Relaxed surfaces of Zr5Si2Te2 (Cmce)

Miller indices refer to the conventional cell with roughly a = 14.7 Å, b = 7.2 Å, c = 7.2 Å. A slab's termination, or an adsorbate's site, needn't be the most stable one. Unless it was free, the lattice is the bulk crystal's, which may come from another functional.

A (100) slab (4 Si, 4 Te and 10 Zr atoms), relaxed in RPBE:
18
Lattice="7.2041 0 0 0 7.2381 0 0 0 21.133" pbc="T T F"
Te 3.602 0 7.444
Te 0 3.619 7.444
Zr 1.283 1.289 8.841
Zr 4.885 2.33 8.841
Zr 2.319 4.909 8.841
Zr 5.922 5.949 8.841
Zr 3.602 0 10.566
Si 6.332 0.875 10.566
Si 2.73 2.744 10.566
Zr 0 3.619 10.566
Si 4.475 4.494 10.566
Si 0.872 6.363 10.566
Zr 1.283 1.289 12.292
Zr 4.885 2.33 12.292
Zr 2.319 4.909 12.292
Zr 5.922 5.949 12.292
Te 3.602 0 13.689
Te 0 3.619 13.689

A (100) slab with H added as an adsorbate (1 H, 4 Si, 4 Te and 10 Zr atoms), relaxed in RPBE with the first 12 atoms held:
19
Lattice="7.2041 0 0 0 7.2381 0 0 0 21.133" pbc="T T F"
Te 3.602 0 6.194
Te 0 3.619 6.194
Zr 1.283 1.289 7.591
Zr 4.885 2.33 7.591
Zr 2.319 4.909 7.591
Zr 5.922 5.949 7.591
Zr 3.602 0 9.316
Si 6.332 0.875 9.316
Si 2.73 2.744 9.316
Zr 0 3.619 9.316
Si 4.475 4.494 9.316
Si 0.872 6.363 9.316
Zr 1.259 1.267 11.051
Zr 4.822 2.393 11.103
Zr 2.383 4.845 11.104
Zr 5.944 5.972 11.051
H 3.604 3.62 12.205
Te 3.602 0.001 12.45
Te 0 3.619 12.449

A (100) slab with N added as an adsorbate (1 N, 4 Si, 4 Te and 10 Zr atoms), relaxed in RPBE with the first 12 atoms held:
19
Lattice="7.2041 0 0 0 7.2381 0 0 0 21.133" pbc="T T F"
Te 3.602 0 6.194
Te 0 3.619 6.194
Zr 1.283 1.289 7.591
Zr 4.885 2.33 7.591
Zr 2.319 4.909 7.591
Zr 5.922 5.949 7.591
Zr 3.602 0 9.316
Si 6.332 0.875 9.316
Si 2.73 2.744 9.316
Zr 0 3.619 9.316
Si 4.475 4.494 9.316
Si 0.872 6.363 9.316
Zr 5.923 5.953 11.016
Zr 1.437 1.45 11.246
Zr 4.704 2.357 11.173
Zr 2.349 4.719 11.176
N 2.863 2.876 11.98
Te 6.961 3.659 12.525
Te 3.632 6.997 12.523
